Relaxed point defects in CrVO3 (R3c)

Each is one defect in a periodic cell, named by the atoms that it adds and removes. Nearby atoms may have rearranged, and its site needn't be the most stable one. Unless it was free, the lattice is the bulk crystal's, which may come from another functional.

One O vacancy (Cr16O47V16), relaxed in r2SCAN+U:
79
Lattice="4.991 8.6446 0 4.991 -8.6446 0 0 5.7631 -9.1967" pbc="T T T"
Cr 2.494 1.449 -9.169
Cr 7.489 1.44 -9.167
Cr 4.989 5.761 -9.166
Cr 4.973 -2.868 -9.138
V 4.992 2.875 -8.742
V 2.49 7.203 -8.738
V 7.473 7.192 -8.743
V 4.996 11.541 -8.746
O 6.699 0.123 -7.847
O 4.02 1.411 -7.845
O 1.749 2.78 -7.831
O 6.738 2.78 -7.83
O 4.209 4.451 -7.828
O 9.193 4.467 -7.808
O 6.541 5.748 -7.837
O 1.516 5.753 -7.81
O 4.247 7.096 -7.829
O 6.722 8.754 -7.832
O 4.025 10.07 -7.83
Cr 4.97 -0.045 -6.901
Cr 2.498 4.324 -6.863
Cr 7.486 4.319 -6.856
Cr 4.987 8.645 -6.873
V 5.002 -2.911 -6.406
V 2.502 1.441 -6.442
V 7.47 1.443 -6.439
V 4.989 5.761 -6.438
O 3.458 -0.043 -5.553
O 5.774 -1.325 -5.544
O 5.77 1.353 -5.492
O 3.292 3.003 -5.533
O 8.274 3.013 -5.528
O 0.982 4.284 -5.526
O 5.956 4.303 -5.528
O 3.246 5.656 -5.526
O 8.233 5.671 -5.547
O 5.773 7.329 -5.536
O 3.467 8.622 -5.537
O 5.741 9.98 -5.537
Cr 4.992 -5.772 -4.562
Cr 2.492 -1.436 -4.568
Cr 7.488 -1.442 -4.568
Cr 5 2.879 -4.56
V 4.996 -0.001 -4.163
V 2.505 4.317 -4.135
V 7.487 4.322 -4.138
V 4.99 8.644 -4.143
O 4.247 -4.429 -3.233
O 6.704 -2.755 -3.235
O 4.028 -1.462 -3.241
O 1.748 -0.1 -3.24
O 6.742 -0.107 -3.231
O 4.209 1.56 -3.231
O 9.199 1.567 -3.227
O 1.533 2.855 -3.231
O 6.527 2.868 -3.219
O 4.245 4.215 -3.226
O 6.705 5.888 -3.235
O 4.026 7.186 -3.227
Cr 4.992 -2.88 -2.271
Cr 2.495 1.438 -2.266
Cr 7.483 1.441 -2.269
Cr 4.995 5.76 -2.265
V 4.996 -5.765 -1.837
V 2.499 -1.44 -1.844
V 7.484 -1.436 -1.842
V 4.991 2.878 -1.84
O 5.781 -4.195 -0.939
O 3.468 -2.911 -0.933
O 5.737 -1.544 -0.932
O 3.278 0.117 -0.93
O 8.255 0.147 -0.906
O 0.962 1.429 -0.925
O 5.958 1.406 -0.934
O 3.245 2.774 -0.931
O 8.233 2.762 -0.904
O 5.771 4.439 -0.929
O 3.461 5.75 -0.93
O 5.752 7.069 -0.947
